Relaxed structures: P-4m2 InGaP2(001) [zincblende (100)] on C2221 BaNb2O6(021)

6 cells of InGaP2(001) on 1 of BaNb2O6(021), with [100] along [100]; the film is strained by +0.2% and −2.8% in the plane and +1.3% along its normal. The learned potential PET-MAD placed the film on the substrate, for up to three pairs of terminations. DFT then relaxed up to 6 Å on each side of the interface, with the rest of the substrate held and the rest of the film rigid, and the same atoms of each slab alone.

The strained slab of P-4m2 InGaP2(001) [zincblende (100)] alone (24 Ga, 24 In and 48 P atoms), relaxed in r2SCAN+rVV10:
96
Lattice="7.7481 0 0 -3.8741 11.9725 0 0 0 34.56" pbc="T T F"
Ga 1.372 3.891 6.845
Ga -2.505 7.884 6.846
Ga 1.37 11.874 6.846
P 1.372 1.704 6.927
P 5.243 2.088 6.928
P 5.245 5.697 6.929
P 1.37 6.078 6.928
P 1.372 9.688 6.928
P -2.505 10.07 6.929
In -0.567 1.896 8.611
In 3.306 1.896 8.614
In -0.567 5.885 8.615
In 3.307 5.886 8.612
In -0.566 9.878 8.612
In 3.305 9.877 8.616
P -0.569 3.889 10.166
P 3.309 3.891 10.166
P -0.565 7.882 10.165
P 3.306 7.88 10.165
P -0.569 11.873 10.166
P 3.309 11.875 10.165
Ga 1.371 3.893 11.502
Ga 5.245 3.893 11.502
Ga -2.503 7.884 11.502
Ga 1.371 7.884 11.502
Ga -2.503 11.875 11.502
Ga 1.371 11.875 11.502
P 1.368 1.898 12.803
P 5.242 1.898 12.803
P 1.368 5.889 12.803
P 5.242 5.889 12.803
P -2.506 9.88 12.803
P 1.368 9.88 12.803
In -0.57 1.9 14.4
In 3.304 1.9 14.4
In -0.57 5.891 14.4
In 3.304 5.891 14.4
In -0.57 9.882 14.4
In 3.304 9.882 14.4
P -0.567 3.894 15.941
P 3.307 3.894 15.941
P -0.567 7.885 15.941
P 3.307 7.885 15.941
P -0.567 11.876 15.941
P 3.307 11.876 15.941
Ga 1.371 3.893 17.287
Ga 5.245 3.893 17.287
Ga -2.503 7.884 17.287
Ga 1.371 7.884 17.287
Ga -2.503 11.875 17.287
Ga 1.371 11.875 17.287
P 1.368 1.898 18.588
P 5.242 1.898 18.588
P 1.368 5.889 18.588
P 5.242 5.889 18.588
P -2.506 9.88 18.588
P 1.368 9.88 18.588
In -0.57 1.9 20.185
In 3.304 1.9 20.185
In -0.57 5.891 20.185
In 3.304 5.891 20.185
In -0.57 9.882 20.185
In 3.304 9.882 20.185
P -0.567 3.894 21.726
P 3.307 3.894 21.726
P -0.567 7.885 21.726
P 3.307 7.885 21.726
P -0.567 11.876 21.726
P 3.307 11.876 21.726
Ga 1.371 3.893 23.072
Ga 5.245 3.893 23.072
Ga -2.503 7.884 23.072
Ga 1.371 7.884 23.072
Ga -2.503 11.875 23.072
Ga 1.371 11.875 23.072
P 1.37 1.897 24.36
P 5.242 1.899 24.358
P 1.367 5.89 24.358
P 5.244 5.888 24.36
P -2.507 9.881 24.358
P 1.37 9.879 24.36
In -0.57 1.901 25.964
In 3.306 1.902 25.965
In -0.568 5.893 25.965
In 3.304 5.891 25.964
In -0.57 9.882 25.964
In 3.306 9.883 25.965
P -0.32 3.897 27.593
P 3.072 3.896 27.592
P -0.802 7.887 27.592
P 3.554 7.888 27.593
P -0.32 11.878 27.593
P 3.072 11.878 27.592
Ga 5.251 3.896 27.715
Ga 1.377 7.886 27.715
Ga -2.497 11.877 27.715

The interface (16 Ba, 24 Ga, 24 In, 32 Nb, 96 O and 48 P atoms), relaxed in r2SCAN+rVV10:
240
Lattice="7.7481 0 0 -3.8741 11.9725 0 0 0 60.48" pbc="T T F"
O 5.537 0.828 7.395
O -2.101 6.919 7.607
O 2.097 7.098 7.703
Ba 3.909 8.933 7.839
Ba 3.977 2.82 8.339
O -3.701 11.83 8.584
Nb 6.024 0.117 8.943
O 1.816 10.146 8.998
O -1.725 10.056 9.138
O 3.718 0.358 9.209
Nb -1.945 6.274 9.248
O -0.006 6.034 9.346
Nb 1.875 6.394 9.319
Nb 1.922 0.054 9.524
O 5.492 4.417 9.609
O 2.305 4.535 9.713
O 3.922 6.634 9.671
O 1.598 1.937 9.82
O 6.097 1.84 9.895
O 3.921 9.239 10.57
O 1.68 7.598 10.816
O -1.617 7.484 10.853
Nb -1.954 9.358 10.924
Nb 1.857 9.671 10.937
O 3.867 2.821 11.17
Nb 6.012 3.237 11.187
Nb 2.042 3.261 11.205
O 0.015 3.798 11.249
O 2.165 11.517 11.161
O 0.011 9.773 11.337
O -2.111 11.516 11.287
Ba 3.848 6.767 12.365
O 1.715 2.061 12.747
O 5.56 4.559 12.725
Ba 3.932 0.357 12.827
O 6.068 2.053 12.756
O 2.195 4.577 12.763
Ba 0.003 6.324 12.824
O -2.389 9.375 12.809
O 2.424 9.407 12.816
Ba 0 0.072 13.331
O -0.004 8.934 14.209
O 3.878 2.875 14.332
Nb 2.086 3.34 14.334
Nb 5.936 3.406 14.309
O -0.008 3.86 14.339
O -2.19 7.15 14.344
O 2.186 7.163 14.318
Nb 1.788 9.159 14.616
Nb -2.062 9.168 14.686
O -1.646 11.094 14.924
O 1.646 11.099 14.927
O 3.882 9.411 15.071
O 1.457 1.831 15.407
O 6.247 1.831 15.407
O 0.008 6.224 15.744
O 2.228 4.54 15.891
O 5.52 4.535 15.888
Nb 1.812 6.466 16.129
Nb -2.085 6.476 16.199
Nb 2.085 0.322 16.48
Nb 5.936 0.256 16.506
O 3.879 0.787 16.483
O -1.688 8.472 16.497
O 1.685 8.485 16.471
O 3.866 11.775 16.476
O 3.87 6.7 16.606
Ba 0 3.59 17.484
O -1.457 6.254 18.037
O 1.501 6.254 18.037
Ba 3.874 9.266 18.004
O -1.685 10.987 17.958
O 1.688 10.97 17.982
O 1.688 1.537 18.092
O 6.064 1.52 18.116
Ba 3.874 3.241 18.07
Ba 0 8.918 18.591
O 3.87 5.807 19.468
Nb 5.96 0.213 19.594
Nb 2.062 0.279 19.569
O 3.866 0.733 19.598
O 1.685 4.023 19.604
O 6.06 4.036 19.577
O 3.878 11.72 19.591
Nb 1.812 6.041 19.945
Nb 5.663 6.032 19.875
O -2.228 7.973 20.186
O 2.228 7.968 20.183
O 0.008 6.284 20.33
O -1.502 10.677 20.667
O 1.457 10.677 20.667
O 3.882 3.097 21.003
O 1.646 1.408 21.147
O 6.102 1.413 21.15
Nb 5.686 3.339 21.388
Nb 1.788 3.349 21.458
O 5.558 5.358 21.73
O -0.008 8.648 21.735
Nb 2.085 9.168 21.74
O 3.878 9.633 21.742
O 2.186 5.345 21.756
Nb -1.812 9.101 21.765
O -0.004 3.573 21.866
Ba 3.874 0.463 22.743
Ba -0.02 0.099 23.247
Ba -0.009 6.196 23.224
O 2.426 3.104 23.278
O 5.361 3.167 23.268
O -2.175 7.883 23.316
O 2.205 7.917 23.282
O -1.69 10.405 23.34
O 1.701 10.439 23.314
Ba 3.902 5.768 23.747
O -0.026 2.824 24.735
O 2.085 0.966 24.808
O 0.034 8.674 24.831
O 5.579 0.982 24.876
Nb -1.762 9.127 24.91
Nb 2.033 9.255 24.871
O 3.871 9.643 24.877
Nb 1.768 3.067 25.109
Nb 5.664 2.834 25.177
O 1.689 5.04 25.243
O 6.064 4.951 25.314
O 3.859 3.266 25.51
O 1.691 10.609 26.199
O -2.299 7.872 26.285
O -1.639 10.538 26.26
O 2.331 7.924 26.355
Nb 1.935 0.445 26.59
Nb 1.786 6.121 26.849
O -0.008 6.588 26.774
O 0.112 0.138 26.862
O 1.723 2.415 26.904
O 3.894 5.791 26.907
Nb -1.915 5.979 26.859
Nb 5.65 0.378 27.084
O 5.958 2.303 27.059
O 3.726 0.615 27.435
Ba 3.832 9.605 27.816
O -1.551 4.933 28.318
O 1.652 5.068 28.333
Ba 3.803 3.505 28.372
O 2.115 11.748 28.744
In 0.075 4.348 29.808
In 4.497 0.052 30.363
P 0.38 1.987 30.76
P 4.177 5.661 31.039
P 0.255 6.46 31.049
P 0.36 9.709 30.962
P 4.284 10.414 31.002
P 4.3 2.336 31.144
In 4.301 8.024 31.153
Ga 2.22 2.151 32.31
Ga 6.331 2.114 32.352
Ga -1.553 5.976 32.439
Ga 2.156 6 32.377
Ga -1.49 10.15 32.412
Ga 2.263 10.114 32.397
P 6.177 0.127 33.707
P 2.291 0.165 33.699
P 2.266 4.07 33.731
P -1.614 8.083 33.704
P 2.301 8.07 33.687
P 6.182 4.037 33.753
In 0.351 0.109 35.313
In 4.225 0.109 35.313
In 0.351 4.1 35.313
In 4.225 4.1 35.313
In 0.351 8.09 35.313
In 4.225 8.09 35.313
P 0.353 2.103 36.854
P 4.227 2.103 36.854
P 0.353 6.094 36.854
P 4.228 6.094 36.854
P 0.353 10.085 36.854
P 4.228 10.085 36.854
Ga 2.291 2.102 38.2
Ga 6.165 2.102 38.2
Ga -1.583 6.093 38.2
Ga 2.291 6.093 38.2
Ga -1.583 10.084 38.2
Ga 2.291 10.084 38.2
P 2.288 0.107 39.501
P 6.162 0.107 39.501
P 2.288 4.098 39.501
P 6.162 4.098 39.501
P -1.586 8.088 39.501
P 2.288 8.088 39.501
In 0.351 0.109 41.098
In 4.225 0.109 41.098
In 0.351 4.1 41.098
In 4.225 4.1 41.098
In 0.351 8.09 41.098
In 4.225 8.09 41.098
P 0.353 2.103 42.639
P 4.227 2.103 42.639
P 0.353 6.094 42.639
P 4.228 6.094 42.639
P 0.353 10.085 42.639
P 4.228 10.085 42.639
Ga 2.291 2.102 43.985
Ga 6.165 2.102 43.985
Ga -1.583 6.093 43.985
Ga 2.291 6.093 43.985
Ga -1.583 10.084 43.985
Ga 2.291 10.084 43.985
P 2.288 0.107 45.286
P 6.162 0.107 45.286
P 2.288 4.098 45.286
P 6.162 4.098 45.286
P -1.586 8.088 45.286
P 2.288 8.088 45.286
In 0.351 0.109 46.883
In 4.225 0.109 46.883
In 0.351 4.1 46.883
In 4.225 4.1 46.883
In 0.351 8.09 46.883
In 4.225 8.09 46.883
P 0.33 2.034 48.431
P 4.256 2.175 48.438
P 4.204 6.025 48.431
P 0.381 6.166 48.438
P 0.33 10.015 48.431
P 4.255 10.157 48.438
Ga 2.292 2.111 49.732
Ga -1.582 6.102 49.732
Ga 2.292 10.092 49.732
Ga 6.17 2.113 49.856
Ga 2.296 6.104 49.856
Ga -1.578 10.095 49.856
P 3.087 0.136 51.084
P 5.371 0.078 51.101
P -0.787 4.127 51.084
P 1.497 4.069 51.101
P -2.377 8.06 51.101
P 3.087 8.118 51.084
In 1.863 1.938 53.035
In 5.737 5.929 53.035
In 1.863 9.92 53.035

The strained slab of P-4m2 InGaP2(001) [zincblende (100)] alone (24 Ga, 24 In and 48 P atoms), relaxed in r2SCAN+rVV10:
96
Lattice="7.7481 0 0 -3.8741 11.9725 0 0 0 35.84" pbc="T T F"
In 4.197 0.11 6.691
In 0.323 4.1 6.689
In 4.197 8.092 6.693
P 0.323 1.749 7.055
P 4.197 2.461 7.057
P 4.197 5.739 7.058
P 0.323 6.452 7.055
P 0.323 9.73 7.056
P 4.197 10.443 7.059
Ga 2.259 2.105 8.479
Ga 6.135 2.104 8.479
Ga -1.613 6.096 8.479
Ga 2.26 6.096 8.48
Ga -1.613 10.086 8.48
Ga 2.259 10.086 8.48
P 2.271 0.11 9.805
P 6.125 0.109 9.805
P 2.252 4.1 9.805
P 6.145 4.1 9.805
P -1.623 8.091 9.806
P 2.271 8.091 9.806
In 0.324 0.11 11.403
In 4.198 0.11 11.403
In 0.324 4.101 11.403
In 4.198 4.101 11.403
In 0.324 8.091 11.403
In 4.198 8.091 11.403
P 0.327 2.104 12.944
P 4.201 2.104 12.944
P 0.327 6.095 12.944
P 4.201 6.095 12.944
P 0.327 10.086 12.944
P 4.201 10.086 12.944
Ga 2.264 2.103 14.29
Ga 6.138 2.103 14.29
Ga -1.61 6.094 14.29
Ga 2.264 6.094 14.29
Ga -1.61 10.085 14.29
Ga 2.264 10.085 14.29
P 2.262 0.108 15.591
P 6.136 0.108 15.591
P 2.262 4.099 15.591
P 6.136 4.099 15.591
P -1.613 8.089 15.591
P 2.262 8.089 15.591
In 0.324 0.11 17.189
In 4.198 0.11 17.189
In 0.324 4.101 17.189
In 4.198 4.101 17.189
In 0.324 8.091 17.189
In 4.198 8.091 17.189
P 0.327 2.104 18.73
P 4.201 2.104 18.73
P 0.327 6.095 18.73
P 4.201 6.095 18.73
P 0.327 10.086 18.73
P 4.201 10.086 18.73
Ga 2.264 2.103 20.076
Ga 6.138 2.103 20.076
Ga -1.61 6.094 20.076
Ga 2.264 6.094 20.076
Ga -1.61 10.085 20.076
Ga 2.264 10.085 20.076
P 2.262 0.108 21.377
P 6.136 0.108 21.377
P 2.262 4.099 21.377
P 6.136 4.099 21.377
P -1.613 8.089 21.377
P 2.262 8.089 21.377
In 0.324 0.11 22.974
In 4.198 0.11 22.974
In 0.324 4.101 22.974
In 4.198 4.101 22.974
In 0.324 8.091 22.974
In 4.198 8.091 22.974
P 0.303 2.035 24.521
P 4.229 2.176 24.529
P 4.177 6.026 24.521
P 0.355 6.167 24.529
P 0.303 10.017 24.521
P 4.229 10.158 24.529
Ga 2.265 2.112 25.823
Ga -1.609 6.103 25.823
Ga 2.265 10.094 25.823
Ga 6.144 2.114 25.947
Ga 2.27 6.105 25.947
Ga -1.605 10.096 25.947
P 3.06 0.138 27.174
P 5.344 0.079 27.192
P -0.814 4.128 27.174
P 1.47 4.07 27.192
P -2.404 8.061 27.192
P 3.06 8.119 27.174
In 1.836 1.94 29.125
In 5.71 5.93 29.125
In 1.836 9.921 29.125
